Relaxed structures: Pm-3m ScPd3(110) on Pmc21 AlGaN2(100) [wurtzite (11-20)]

4 cells of ScPd3(110) on 3 of AlGaN2(100), with [1-10] along [010]; the film is strained by −3.1% and −3.8% in the plane and +3.7% along its normal. The learned potential PET-MAD placed the film on the substrate, for up to three pairs of terminations. DFT then relaxed up to 6 Å on each side of the interface, with the rest of the substrate held and the rest of the film rigid, and the same atoms of each slab alone.

The interface (36 Al, 36 Ga, 72 N, 60 Pd and 20 Sc atoms), relaxed in r2SCAN+rVV10:
224
Lattice="0 5.4351 0 -15.2632 0 0 0 0 46.08" pbc="T T F"
N -12.029 1.844 6.894
N -6.941 1.844 6.894
N -1.853 1.844 6.894
N -14.574 3.591 6.894
N -9.486 3.591 6.894
N -4.398 3.591 6.894
Al -10.269 1.993 7.105
Al -5.181 1.993 7.105
Al -0.094 1.993 7.105
Al -12.814 3.441 7.109
Al -7.726 3.441 7.109
Al -2.639 3.441 7.109
Ga -12.71 0.9 8.41
Ga -7.622 0.9 8.41
Ga -2.534 0.9 8.41
Ga -15.253 4.534 8.411
Ga -10.166 4.534 8.411
Ga -5.078 4.534 8.411
N -14.666 0.937 8.462
N -9.578 0.937 8.462
N -4.49 0.937 8.462
N -12.123 4.497 8.463
N -7.035 4.497 8.463
N -1.947 4.497 8.463
N -12.069 1.841 10.028
N -6.981 1.841 10.028
N -1.893 1.841 10.028
N -14.613 3.593 10.028
N -9.526 3.593 10.028
N -4.438 3.593 10.028
Al -15.261 1.819 10.052
Al -10.173 1.819 10.052
Al -5.085 1.819 10.052
Al -12.718 3.615 10.053
Al -7.63 3.615 10.053
Al -2.542 3.615 10.053
N -14.675 0.94 11.605
Ga -12.716 0.913 11.602
N -9.587 0.94 11.605
Ga -7.629 0.913 11.602
N -4.5 0.94 11.605
Ga -2.541 0.913 11.602
Ga -15.26 4.521 11.602
N -12.131 4.494 11.606
Ga -10.172 4.521 11.602
N -7.043 4.494 11.606
Ga -5.084 4.521 11.602
N -1.956 4.494 11.606
Al -10.176 1.816 13.171
Al -5.088 1.816 13.171
Al 0 1.816 13.171
N -12.064 1.854 13.171
N -6.976 1.854 13.171
N -1.889 1.854 13.171
N -14.608 3.581 13.171
Al -12.72 3.619 13.171
N -9.52 3.581 13.171
Al -7.632 3.619 13.171
N -4.433 3.581 13.171
Al -2.544 3.619 13.171
N -14.683 0.944 14.741
Ga -12.722 0.915 14.741
N -9.595 0.944 14.741
Ga -7.634 0.915 14.741
N -4.507 0.944 14.741
Ga -2.546 0.915 14.741
N -12.139 4.491 14.741
Ga -10.178 4.52 14.741
N -7.051 4.491 14.741
Ga -5.09 4.52 14.741
N -1.963 4.491 14.741
Ga -0.002 4.52 14.741
Al -10.176 1.816 16.312
Al -5.088 1.816 16.312
Al 0 1.816 16.312
N -12.064 1.854 16.312
N -6.976 1.854 16.312
N -1.889 1.854 16.312
N -14.608 3.581 16.312
Al -12.72 3.619 16.312
N -9.52 3.581 16.312
Al -7.632 3.619 16.312
N -4.433 3.581 16.312
Al -2.544 3.619 16.312
N -14.683 0.944 17.883
Ga -12.722 0.915 17.883
N -9.595 0.944 17.883
Ga -7.634 0.915 17.883
N -4.507 0.944 17.883
Ga -2.546 0.915 17.883
N -12.139 4.491 17.883
Ga -10.178 4.52 17.883
N -7.051 4.491 17.883
Ga -5.09 4.52 17.883
N -1.963 4.491 17.883
Ga -0.002 4.52 17.883
Al -10.176 1.821 19.445
N -1.896 1.848 19.45
Al -0.005 1.82 19.445
N -9.527 3.587 19.45
Al -7.637 3.615 19.445
Al -2.545 3.614 19.445
N -6.983 1.846 19.469
Al -5.094 1.802 19.463
N -12.068 1.866 19.452
N -14.615 3.59 19.469
Al -12.725 3.633 19.463
N -4.436 3.569 19.452
N -14.686 0.946 21.008
Ga -12.734 0.945 21.014
N -9.592 0.94 21.001
N -4.517 0.908 21.038
Ga -2.559 0.904 21.009
N -12.149 4.527 21.037
Ga -10.191 4.532 21.009
N -7.054 4.489 21.008
Ga -5.102 4.49 21.014
N -1.96 4.495 21.001
Ga -7.635 0.91 21.05
Ga -0.004 4.525 21.05
Al -5.078 1.749 22.642
Al -10.168 1.794 22.582
Al -0.025 1.814 22.565
N -12.052 1.923 22.573
N -6.957 1.87 22.631
N -1.906 1.872 22.56
N -4.42 3.513 22.573
N -14.588 3.565 22.631
N -9.537 3.563 22.559
Al -7.657 3.621 22.565
Al -2.536 3.642 22.582
Al -12.71 3.686 22.642
N -9.505 0.816 24.028
N -1.873 4.62 24.028
N -14.678 0.892 24.06
Ga -12.764 1.048 24.095
Ga -5.132 4.387 24.095
N -7.046 4.543 24.06
N -4.498 0.811 24.209
Ga -2.559 0.974 24.168
Ga -10.19 4.462 24.167
N -12.129 4.625 24.209
Ga -7.589 1.005 24.252
Ga -15.221 4.43 24.252
Pd -9.572 2.35 25.509
Pd -1.938 3.087 25.51
Sc -0.069 1.351 25.922
Sc -7.701 4.084 25.921
Pd -12.148 2.314 26.171
Pd -4.514 3.122 26.17
Sc -4.596 0.498 26.306
Sc -12.224 4.939 26.306
Pd -7.013 1.436 26.845
Pd -14.641 3.998 26.846
Pd -2.472 1.448 27.579
Pd -10.103 3.986 27.581
Pd -10.211 1.243 27.802
Pd -2.58 4.191 27.803
Pd -13.87 1.298 27.893
Pd -6.238 4.136 27.893
Pd -0.597 0.015 29.067
Pd -8.228 5.42 29.067
Pd -4.426 0.149 29.164
Sc -12.03 2.69 29.19
Sc -8.234 2.661 29.181
Sc -4.399 2.745 29.19
Sc -0.603 2.774 29.18
Pd -12.057 5.285 29.165
Pd -13.965 1.339 30.619
Pd -10.143 1.315 30.608
Pd -6.353 1.369 30.585
Pd -2.474 1.392 30.574
Pd -10.105 4.043 30.574
Pd -13.984 4.066 30.585
Pd -6.333 4.096 30.618
Pd -2.511 4.12 30.609
Sc -12.05 0 32.047
Sc -8.234 0 32.047
Sc -4.418 0 32.047
Sc -0.603 0 32.047
Pd -12.05 2.718 32.047
Pd -8.234 2.718 32.047
Pd -4.418 2.718 32.047
Pd -0.603 2.718 32.047
Pd -13.958 1.359 33.501
Pd -10.142 1.359 33.501
Pd -6.326 1.359 33.501
Pd -2.51 1.359 33.501
Pd -13.958 4.076 33.501
Pd -10.142 4.076 33.501
Pd -6.326 4.076 33.501
Pd -2.51 4.076 33.501
Pd -12.049 0.002 34.922
Pd -8.233 0.002 34.922
Pd -4.417 0.002 34.922
Pd -0.602 0.002 34.922
Sc -12.048 2.718 34.943
Sc -8.232 2.718 34.943
Sc -4.416 2.718 34.943
Sc -0.6 2.718 34.943
Pd -13.957 1.359 36.355
Pd -10.141 1.359 36.355
Pd -6.325 1.359 36.355
Pd -2.51 1.359 36.355
Pd -13.957 4.08 36.354
Pd -10.141 4.08 36.354
Pd -6.325 4.08 36.354
Pd -2.51 4.08 36.354
Sc -12.048 0.002 37.833
Sc -8.232 0.002 37.833
Sc -4.416 0.002 37.833
Sc -0.601 0.002 37.833
Pd -12.048 2.721 37.783
Pd -8.232 2.721 37.783
Pd -4.416 2.721 37.783
Pd -0.601 2.721 37.783
Pd -13.958 1.35 39.193
Pd -10.142 1.35 39.193
Pd -6.326 1.35 39.193
Pd -2.51 1.35 39.193
Pd -13.956 4.087 39.194
Pd -10.14 4.087 39.194
Pd -6.324 4.087 39.194
Pd -2.509 4.087 39.194

The strained slab of Pm-3m ScPd3(110) alone (60 Pd and 20 Sc atoms), relaxed in r2SCAN+rVV10:
80
Lattice="0 5.4351 0 -15.2632 0 0 0 0 25.92" pbc="T T F"
Pd -12.078 2.718 6.499
Pd -8.262 2.718 6.499
Pd -4.447 2.718 6.499
Pd -0.631 2.718 6.499
Sc -12.078 0.002 6.643
Sc -8.262 0.002 6.643
Sc -4.447 0.002 6.643
Sc -0.631 0.002 6.643
Pd -13.986 1.362 7.854
Pd -10.171 1.362 7.854
Pd -6.355 1.362 7.854
Pd -2.539 1.362 7.854
Pd -13.986 4.075 7.853
Pd -10.171 4.075 7.853
Pd -6.355 4.075 7.853
Pd -2.539 4.075 7.853
Pd -12.078 0.001 9.342
Pd -8.263 0.001 9.342
Pd -4.447 0.001 9.342
Pd -0.631 0.001 9.342
Sc -12.078 2.718 9.384
Sc -8.263 2.718 9.384
Sc -4.447 2.718 9.384
Sc -0.631 2.718 9.384
Pd -13.986 1.358 10.8
Pd -10.171 1.358 10.8
Pd -6.355 1.358 10.8
Pd -2.539 1.358 10.8
Pd -13.986 4.078 10.8
Pd -10.171 4.078 10.8
Pd -6.355 4.078 10.8
Pd -2.539 4.078 10.8
Sc -12.079 0 12.253
Sc -8.263 0 12.253
Sc -4.447 0 12.253
Sc -0.631 0 12.253
Pd -12.079 2.718 12.253
Pd -8.263 2.718 12.253
Pd -4.447 2.718 12.253
Pd -0.631 2.718 12.253
Pd -13.987 1.359 13.706
Pd -10.171 1.359 13.706
Pd -6.355 1.359 13.706
Pd -2.539 1.359 13.706
Pd -13.987 4.077 13.706
Pd -10.171 4.077 13.706
Pd -6.355 4.077 13.706
Pd -2.539 4.077 13.706
Pd -12.078 0.003 15.128
Pd -8.262 0.003 15.128
Pd -4.446 0.003 15.128
Pd -0.63 0.003 15.128
Sc -12.076 2.718 15.148
Sc -8.261 2.718 15.148
Sc -4.445 2.718 15.148
Sc -0.629 2.718 15.148
Pd -13.986 1.36 16.561
Pd -10.17 1.36 16.561
Pd -6.354 1.36 16.561
Pd -2.538 1.36 16.561
Pd -13.986 4.08 16.56
Pd -10.17 4.08 16.56
Pd -6.354 4.08 16.56
Pd -2.538 4.08 16.56
Sc -12.077 0.002 18.038
Sc -8.261 0.002 18.038
Sc -4.445 0.002 18.038
Sc -0.629 0.002 18.038
Pd -12.077 2.721 17.988
Pd -8.261 2.721 17.988
Pd -4.445 2.721 17.988
Pd -0.629 2.721 17.988
Pd -13.986 1.35 19.398
Pd -10.171 1.35 19.398
Pd -6.355 1.35 19.398
Pd -2.539 1.35 19.398
Pd -13.985 4.087 19.4
Pd -10.169 4.087 19.4
Pd -6.353 4.087 19.4
Pd -2.537 4.087 19.4

The interface (36 Al, 36 Ga, 72 N, 60 Pd and 20 Sc atoms), relaxed in r2SCAN+rVV10:
224
Lattice="0 5.4351 0 -15.2632 0 0 0 0 46.08" pbc="T T F"
N -12.029 1.844 6.686
N -6.941 1.844 6.686
N -1.853 1.844 6.686
N -14.574 3.591 6.686
N -9.486 3.591 6.686
N -4.398 3.591 6.686
Al -10.269 1.993 6.898
Al -5.181 1.993 6.898
Al -0.094 1.993 6.898
Al -12.814 3.441 6.901
Al -7.726 3.441 6.901
Al -2.639 3.441 6.901
Ga -12.71 0.9 8.203
Ga -7.622 0.9 8.203
Ga -2.534 0.9 8.203
Ga -15.253 4.534 8.204
Ga -10.166 4.534 8.204
Ga -5.078 4.534 8.204
N -14.666 0.937 8.254
N -9.578 0.937 8.254
N -4.49 0.937 8.254
N -12.123 4.497 8.256
N -7.035 4.497 8.256
N -1.947 4.497 8.256
Al -15.261 1.819 9.845
N -12.069 1.841 9.82
Al -10.173 1.819 9.845
N -6.981 1.841 9.82
Al -5.085 1.819 9.845
N -1.893 1.841 9.82
N -14.613 3.593 9.82
Al -12.718 3.615 9.846
N -9.526 3.593 9.82
Al -7.63 3.615 9.846
N -4.438 3.593 9.82
Al -2.542 3.615 9.846
N -14.675 0.94 11.398
Ga -12.716 0.913 11.394
N -9.587 0.94 11.398
Ga -7.629 0.913 11.394
N -4.5 0.94 11.398
Ga -2.541 0.913 11.394
Ga -15.26 4.521 11.394
N -12.131 4.494 11.398
Ga -10.172 4.521 11.394
N -7.043 4.494 11.398
Ga -5.084 4.521 11.394
N -1.956 4.494 11.398
Al -10.176 1.816 12.963
Al -5.088 1.816 12.963
Al 0 1.816 12.963
N -12.064 1.854 12.963
N -6.976 1.854 12.963
N -1.889 1.854 12.963
N -14.608 3.581 12.963
Al -12.72 3.619 12.963
N -9.52 3.581 12.963
Al -7.632 3.619 12.963
N -4.433 3.581 12.963
Al -2.544 3.619 12.963
N -14.683 0.944 14.534
Ga -12.722 0.915 14.534
N -9.595 0.944 14.534
Ga -7.634 0.915 14.534
N -4.507 0.944 14.534
Ga -2.546 0.915 14.534
N -12.139 4.491 14.534
Ga -10.178 4.52 14.534
N -7.051 4.491 14.534
Ga -5.09 4.52 14.534
N -1.963 4.491 14.534
Ga -0.002 4.52 14.534
Al -10.176 1.816 16.105
Al -5.088 1.816 16.105
Al 0 1.816 16.105
N -12.064 1.854 16.105
N -6.976 1.854 16.105
N -1.889 1.854 16.105
N -14.608 3.581 16.105
Al -12.72 3.619 16.105
N -9.52 3.581 16.105
Al -7.632 3.619 16.105
N -4.433 3.581 16.105
Al -2.544 3.619 16.105
N -14.683 0.944 17.675
Ga -12.722 0.915 17.675
N -9.595 0.944 17.675
Ga -7.634 0.915 17.675
N -4.507 0.944 17.675
Ga -2.546 0.915 17.675
N -12.139 4.491 17.675
Ga -10.178 4.52 17.675
N -7.051 4.491 17.675
Ga -5.09 4.52 17.675
N -1.963 4.491 17.675
Ga -0.002 4.52 17.675
Al -15.259 1.819 19.246
Al -10.183 1.817 19.236
Al -5.087 1.82 19.233
N -6.978 1.851 19.248
N -14.611 3.589 19.246
N -9.524 3.581 19.234
Al -7.634 3.617 19.246
N -4.428 3.582 19.233
N -12.073 1.844 19.261
N -1.887 1.846 19.253
Al -12.721 3.617 19.262
Al -2.537 3.616 19.255
N -14.68 0.945 20.805
Ga -12.727 0.905 20.847
N -9.594 0.932 20.781
Ga -7.643 0.909 20.814
N -4.494 0.932 20.774
Ga -2.54 0.903 20.824
Ga -15.255 4.526 20.825
Ga -10.182 4.523 20.795
N -7.043 4.495 20.814
Ga -5.088 4.525 20.791
N -1.954 4.483 20.838
N -12.136 4.478 20.852
Al -5.077 1.799 22.338
N -9.494 3.551 22.319
N -4.432 3.56 22.337
Al -15.245 1.812 22.398
N -12.052 1.819 22.437
Al -10.172 1.794 22.361
N -1.882 1.842 22.411
N -6.954 1.855 22.379
N -14.59 3.583 22.384
Al -7.615 3.611 22.388
Al -2.553 3.609 22.416
Al -12.689 3.597 22.453
N -4.477 0.83 23.809
N -9.496 0.851 23.803
N -14.628 0.87 23.865
Ga -10.038 4.46 23.92
Ga -5.115 4.464 23.919
Ga -12.709 0.834 24.035
Ga -7.581 0.93 23.956
Ga -2.567 0.913 23.993
N -7.053 4.496 23.969
N -2.03 4.451 24.031
Ga -0.008 4.53 23.973
N -12.027 4.44 24.075
Pd -5.102 2.332 25.248
Pd -1.006 2.578 25.222
Pd -13.404 3.022 25.184
Pd -9.409 2.408 25.288
Sc -7.256 4.086 26.037
Sc -2.961 4.143 26.042
Pd -11.497 1.343 26.331
Sc -11.361 4.176 26.332
Pd -7.245 1.331 26.5
Pd -3.145 1.316 26.504
Pd -14.694 1.25 26.712
Sc -14.827 4.148 26.982
Pd -9.291 0.041 27.702
Pd -5.231 0.002 27.737
Pd -9.191 2.775 27.898
Pd -5.277 2.766 27.872
Pd -1.491 2.713 28.041
Pd -12.886 2.733 28.122
Pd -1.52 5.431 28.099
Pd -12.852 0.006 28.201
Pd -7.245 4.182 29.224
Sc -7.2 1.402 29.356
Pd -3.457 4.105 29.397
Sc -14.851 1.386 29.517
Sc -10.933 1.387 29.508
Sc -3.472 1.381 29.469
Pd -10.938 4.106 29.472
Pd -14.847 4.1 29.582
Pd -5.364 2.764 30.835
Pd -9.059 0.033 30.883
Pd -5.349 0.028 30.853
Pd -1.526 0.028 30.92
Pd -1.533 2.747 30.895
Pd -12.895 2.75 30.918
Pd -9.04 2.758 30.864
Pd -12.902 0.029 30.95
Pd -14.838 1.391 32.342
Pd -11.022 1.391 32.342
Pd -7.207 1.391 32.342
Pd -3.391 1.391 32.342
Sc -14.838 4.109 32.342
Sc -11.022 4.109 32.342
Sc -7.207 4.109 32.342
Sc -3.391 4.109 32.342
Pd -12.93 0.032 33.796
Pd -9.114 0.032 33.796
Pd -5.299 0.032 33.796
Pd -1.483 0.032 33.796
Pd -12.93 2.75 33.796
Pd -9.114 2.75 33.796
Pd -5.299 2.75 33.796
Pd -1.483 2.75 33.796
Sc -14.836 1.397 35.231
Sc -11.02 1.397 35.231
Sc -7.204 1.397 35.231
Sc -3.388 1.397 35.231
Pd -14.838 4.121 35.235
Pd -11.022 4.121 35.235
Pd -7.206 4.121 35.235
Pd -3.39 4.121 35.235
Pd -12.93 0.023 36.669
Pd -9.114 0.023 36.669
Pd -5.298 0.023 36.669
Pd -1.482 0.023 36.669
Pd -12.928 2.75 36.668
Pd -9.113 2.75 36.668
Pd -5.297 2.75 36.668
Pd -1.481 2.75 36.668
Pd -14.836 1.34 38.063
Pd -11.021 1.34 38.063
Pd -7.205 1.34 38.063
Pd -3.389 1.34 38.063
Sc -14.835 4.144 38.135
Sc -11.019 4.144 38.135
Sc -7.203 4.144 38.135
Sc -3.387 4.144 38.135
Pd -12.929 2.73 39.413
Pd -9.113 2.73 39.413
Pd -5.298 2.73 39.413
Pd -1.482 2.73 39.413

The strained slab of Pm-3m ScPd3(110) alone (60 Pd and 20 Sc atoms), relaxed in r2SCAN+rVV10:
80
Lattice="0 5.4351 0 -15.2632 0 0 0 0 28" pbc="T T F"
Pd -12.919 2.813 6.939
Pd -9.102 2.812 6.939
Pd -5.287 2.813 6.939
Pd -1.47 2.812 6.939
Pd -14.826 1.342 8.219
Pd -11.01 1.343 8.218
Pd -7.194 1.342 8.218
Pd -3.378 1.343 8.218
Sc -14.826 4.163 8.238
Sc -11.01 4.163 8.238
Sc -7.194 4.163 8.238
Sc -3.378 4.163 8.238
Pd -12.918 2.72 9.646
Pd -9.102 2.72 9.646
Pd -5.286 2.72 9.646
Pd -1.47 2.72 9.646
Pd -12.918 0.013 9.655
Pd -9.102 0.013 9.654
Pd -5.286 0.013 9.654
Pd -1.471 0.013 9.654
Sc -14.826 1.382 11.119
Sc -11.01 1.382 11.118
Sc -7.194 1.382 11.119
Sc -3.378 1.382 11.119
Pd -14.826 4.1 11.093
Pd -11.01 4.1 11.093
Pd -7.194 4.1 11.093
Pd -3.378 4.1 11.093
Pd -12.918 2.742 12.538
Pd -9.102 2.742 12.538
Pd -5.287 2.742 12.538
Pd -1.47 2.742 12.539
Pd -12.918 0.019 12.552
Pd -9.102 0.019 12.552
Pd -5.286 0.019 12.552
Pd -1.471 0.019 12.552
Pd -14.826 1.383 13.992
Pd -11.01 1.383 13.992
Pd -7.194 1.383 13.992
Pd -3.378 1.383 13.992
Sc -14.826 4.1 13.992
Sc -11.01 4.1 13.992
Sc -7.194 4.1 13.992
Sc -3.378 4.1 13.992
Pd -12.918 0.024 15.445
Pd -9.102 0.024 15.445
Pd -5.286 0.024 15.445
Pd -1.471 0.024 15.445
Pd -12.918 2.741 15.445
Pd -9.102 2.741 15.445
Pd -5.286 2.741 15.445
Pd -1.471 2.741 15.445
Sc -14.824 1.389 16.881
Sc -11.008 1.389 16.881
Sc -7.192 1.389 16.881
Sc -3.376 1.389 16.881
Pd -14.825 4.112 16.884
Pd -11.01 4.112 16.884
Pd -7.194 4.112 16.884
Pd -3.378 4.112 16.884
Pd -12.918 0.014 18.319
Pd -9.102 0.014 18.319
Pd -5.286 0.014 18.319
Pd -1.47 0.014 18.319
Pd -12.916 2.741 18.318
Pd -9.1 2.741 18.318
Pd -5.284 2.741 18.318
Pd -1.469 2.741 18.318
Pd -14.824 1.332 19.713
Pd -11.008 1.332 19.713
Pd -7.192 1.332 19.713
Pd -3.377 1.332 19.713
Sc -14.822 4.136 19.784
Sc -11.006 4.136 19.784
Sc -7.191 4.136 19.784
Sc -3.375 4.136 19.784
Pd -12.917 2.721 21.062
Pd -9.101 2.721 21.062
Pd -5.285 2.721 21.062
Pd -1.469 2.721 21.062

The interface (36 Al, 36 Ga, 72 N, 60 Pd and 20 Sc atoms), relaxed in r2SCAN+rVV10:
224
Lattice="0 5.4351 0 -15.2632 0 0 0 0 46.08" pbc="T T F"
N -14.648 0.947 6.72
N -9.56 0.947 6.72
N -4.472 0.947 6.72
N -12.105 4.485 6.72
N -7.017 4.485 6.72
N -1.93 4.485 6.72
Ga -12.839 0.736 6.9
Ga -7.752 0.736 6.9
Ga -2.664 0.736 6.9
Ga -10.296 4.695 6.9
Ga -5.208 4.695 6.9
Ga -0.12 4.695 6.9
Al -15.259 1.836 8.228
Al -10.171 1.836 8.228
Al -5.084 1.836 8.228
Al -12.718 3.597 8.227
Al -7.631 3.597 8.227
Al -2.543 3.597 8.227
N -12.06 1.845 8.253
N -6.972 1.845 8.253
N -1.884 1.845 8.253
N -14.607 3.588 8.254
N -9.519 3.588 8.254
N -4.431 3.588 8.254
N -14.685 0.953 9.83
N -9.597 0.953 9.83
N -4.509 0.953 9.83
N -12.142 4.481 9.829
N -7.054 4.481 9.829
N -1.966 4.481 9.829
Ga -12.723 0.906 9.853
Ga -7.635 0.906 9.853
Ga -2.547 0.906 9.853
Ga -10.18 4.528 9.854
Ga -5.092 4.528 9.854
Ga -0.004 4.528 9.854
N -12.069 1.85 11.403
Al -10.177 1.818 11.404
N -6.981 1.85 11.403
Al -5.09 1.818 11.404
N -1.894 1.85 11.403
Al -0.002 1.818 11.404
N -14.614 3.585 11.403
Al -12.722 3.617 11.404
N -9.526 3.585 11.403
Al -7.634 3.617 11.404
N -4.438 3.585 11.403
Al -2.546 3.617 11.404
N -14.683 0.944 12.972
Ga -12.722 0.915 12.972
N -9.595 0.944 12.972
Ga -7.634 0.915 12.972
N -4.507 0.944 12.972
Ga -2.546 0.915 12.972
N -12.139 4.491 12.972
Ga -10.178 4.52 12.972
N -7.051 4.491 12.972
Ga -5.09 4.52 12.972
N -1.963 4.491 12.972
Ga -0.002 4.52 12.972
Al -10.176 1.816 14.543
Al -5.088 1.816 14.543
Al 0 1.816 14.543
N -12.064 1.854 14.543
N -6.976 1.854 14.543
N -1.889 1.854 14.543
N -14.608 3.581 14.543
Al -12.72 3.619 14.543
N -9.52 3.581 14.543
Al -7.632 3.619 14.543
N -4.433 3.581 14.543
Al -2.544 3.619 14.543
N -14.683 0.944 16.114
Ga -12.722 0.915 16.114
N -9.595 0.944 16.114
Ga -7.634 0.915 16.114
N -4.507 0.944 16.114
Ga -2.546 0.915 16.114
N -12.139 4.491 16.114
Ga -10.178 4.52 16.114
N -7.051 4.491 16.114
Ga -5.09 4.52 16.114
N -1.963 4.491 16.114
Ga -0.002 4.52 16.114
Al -10.176 1.816 17.684
Al -5.088 1.816 17.684
Al 0 1.816 17.684
N -12.064 1.854 17.684
N -6.976 1.854 17.684
N -1.889 1.854 17.684
N -14.608 3.581 17.684
Al -12.72 3.619 17.684
N -9.52 3.581 17.684
Al -7.632 3.619 17.684
N -4.433 3.581 17.684
Al -2.544 3.619 17.684
N -14.68 0.937 19.238
N -9.584 0.936 19.237
N -4.502 0.942 19.247
Ga -10.175 4.522 19.244
Ga -0.007 4.521 19.246
Ga -12.722 0.915 19.257
Ga -7.626 0.911 19.263
Ga -2.545 0.914 19.269
N -12.133 4.496 19.252
N -7.042 4.49 19.259
Ga -5.083 4.52 19.258
N -1.964 4.489 19.268
Al -10.172 1.819 20.791
N -6.972 1.836 20.848
Al -5.078 1.819 20.814
Al 0.001 1.82 20.794
N -12.061 1.852 20.829
N -14.61 3.582 20.795
Al -12.723 3.617 20.817
N -9.509 3.577 20.791
Al -7.62 3.607 20.83
N -4.434 3.588 20.822
N -1.89 1.838 20.859
Al -2.547 3.612 20.852
N -14.651 0.918 22.321
N -9.589 0.92 22.335
Ga -12.708 0.905 22.413
Ga -7.645 0.898 22.431
N -4.485 0.936 22.369
N -12.11 4.499 22.379
Ga -10.165 4.505 22.364
N -7.036 4.478 22.417
Ga -5.068 4.518 22.429
N -1.948 4.466 22.444
Ga -0.004 4.506 22.384
Ga -2.516 0.897 22.466
Al -15.171 1.803 23.877
Al -10.221 1.789 23.88
Al -5.11 1.851 23.897
N -14.537 3.537 23.856
N -9.498 3.494 23.866
N -4.399 3.531 23.922
Al -12.691 3.612 23.928
N -12.078 1.849 24.009
Al -2.547 3.548 24.034
Al -7.65 3.581 23.973
N -7.031 1.789 24.063
N -1.782 1.825 24.094
Pd -3.104 0.377 25.19
Pd -10.13 5.095 25.222
Pd -6.099 5.416 25.226
Pd -14.46 5.188 25.257
Sc -12.309 1.391 26.087
Sc -8.08 1.438 26.157
Pd -1.255 4.069 26.329
Sc -1.069 1.456 26.472
Pd -12.29 4.09 26.461
Pd -8.18 4.05 26.478
Pd -4.476 3.983 26.577
Sc -4.616 1.443 26.956
Pd -10.293 2.737 27.71
Pd -14.278 2.778 27.744
Pd -10.32 0.059 27.85
Pd -14.223 0.069 27.886
Pd -6.53 0.005 28.032
Pd -2.702 0.016 28.094
Pd -6.553 2.734 28.076
Pd -2.671 2.741 28.171
Pd -12.27 1.461 29.234
Pd -8.504 1.403 29.367
Pd -0.741 1.398 29.444
Sc -12.241 4.128 29.363
Sc -8.52 4.109 29.455
Sc -4.638 4.114 29.493
Sc -0.731 4.116 29.485
Pd -4.635 1.393 29.564
Pd -14.099 0.05 30.84
Pd -10.399 0.055 30.823
Pd -10.388 2.755 30.841
Pd -6.584 0.041 30.878
Pd -2.684 0.042 30.898
Pd -14.116 2.759 30.854
Pd -6.577 2.757 30.899
Pd -2.689 2.757 30.928
Sc -12.257 1.4 32.323
Sc -8.441 1.4 32.323
Sc -4.625 1.4 32.323
Sc -0.809 1.4 32.323
Pd -12.257 4.118 32.323
Pd -8.441 4.118 32.323
Pd -4.625 4.118 32.323
Pd -0.809 4.118 32.323
Pd -14.165 0.041 33.777
Pd -10.349 0.041 33.777
Pd -6.533 0.041 33.777
Pd -2.717 0.041 33.777
Pd -14.165 2.759 33.777
Pd -10.349 2.759 33.777
Pd -6.533 2.759 33.777
Pd -2.717 2.759 33.777
Pd -12.256 1.412 35.216
Pd -8.44 1.412 35.216
Pd -4.625 1.412 35.216
Pd -0.809 1.412 35.216
Sc -12.254 4.124 35.212
Sc -8.438 4.124 35.212
Sc -4.623 4.124 35.212
Sc -0.807 4.124 35.212
Pd -14.163 0.042 36.649
Pd -10.347 0.042 36.649
Pd -6.531 0.042 36.649
Pd -2.715 0.042 36.649
Pd -14.164 2.749 36.65
Pd -10.348 2.749 36.65
Pd -6.532 2.749 36.65
Pd -2.717 2.749 36.65
Pd -12.255 4.067 38.044
Pd -8.439 4.067 38.044
Pd -4.623 4.067 38.044
Pd -0.807 4.067 38.044
Sc -12.253 1.436 38.116
Sc -8.437 1.436 38.116
Sc -4.621 1.436 38.116
Sc -0.806 1.436 38.116
Pd -14.163 0.021 39.394
Pd -10.348 0.021 39.394
Pd -6.532 0.021 39.394
Pd -2.716 0.021 39.394
